Relaxed structures from a DFT study of a free-standing (110) film of 16 cation layers cut from rock salt (Fm-3m) GaN; bare

They can include metastable forms, forms that only their symmetry keeps from distorting, and reference structures, such as a clean host or a free molecule. Many lattices were held, and may come from another functional. Learned potentials proposed many of the starting structures, and made any amorphous part.

A film (16 Ga and 16 N atoms), relaxed in r2SCAN+rVV10:
32
Lattice="2.9824 0 0 0 4.2178 0 0 0 37.7" pbc="T T F"
N 2.023 3.869 7.023
Ga 0.532 2.853 7.263
Ga 2.026 0.54 8.754
N 0.535 1.687 8.774
Ga 0.532 2.608 10.449
N 2.01 3.834 10.447
Ga 2.696 0.123 12.222
N 0.063 2.021 12.228
Ga 1.436 2.141 13.597
N 1.324 4.174 13.626
N 2.808 2.087 15.137
Ga 2.853 4.214 15.147
Ga 1.354 2.098 16.604
N 1.349 4.201 16.611
N 2.857 2.094 18.109
Ga 2.846 4.206 18.113
Ga 1.354 2.097 19.587
N 1.366 4.203 19.592
N 2.838 2.093 21.09
Ga 2.843 4.207 21.096
Ga 1.36 2.106 22.553
N 1.315 4.197 22.563
Ga 2.924 0.034 24.104
N 2.812 2.067 24.075
Ga 1.202 2.233 25.479
N 1.551 4.131 25.473
Ga 2.019 0.501 27.251
N 0.515 1.726 27.253
Ga 0.53 2.651 28.946
N 2.022 3.798 28.926
Ga 2.018 0.745 30.437
N 0.527 1.762 30.677

A film (16 Ga and 16 N atoms), relaxed in r2SCAN+rVV10:
32
Lattice="2.9824 0 0 0 4.2178 0 0 0 37.3" pbc="T T F"
N 0.885 3.894 6.992
Ga 2.377 2.876 7.265
Ga 0.887 0.532 8.715
N 2.387 1.746 8.782
Ga 1.626 2.242 10.549
N 1.311 4.153 10.53
Ga 2.907 0.048 11.894
N 0.04 2.085 11.936
N 1.538 4.212 13.446
Ga 1.49 2.118 13.463
Ga 0.007 0.001 14.913
N 0.01 2.106 14.923
Ga 1.494 2.108 16.423
N 1.486 4.216 16.418
N 0.001 2.107 17.903
Ga 0.002 4.217 17.9
Ga 1.493 2.108 19.4
N 1.492 4.216 19.397
N 2.976 2.107 20.882
Ga 0.002 4.217 20.877
Ga 1.497 2.11 22.388
N 1.5 4.215 22.378
Ga 2.98 0.009 23.837
N 0.045 2.103 23.854
Ga 1.414 2.157 25.407
N 1.53 4.193 25.364
Ga 0.134 0.133 26.751
N 2.801 2.044 26.77
N 0.894 3.855 28.518
Ga 2.376 2.641 28.585
Ga 0.883 0.767 30.035
N 2.374 1.785 30.308
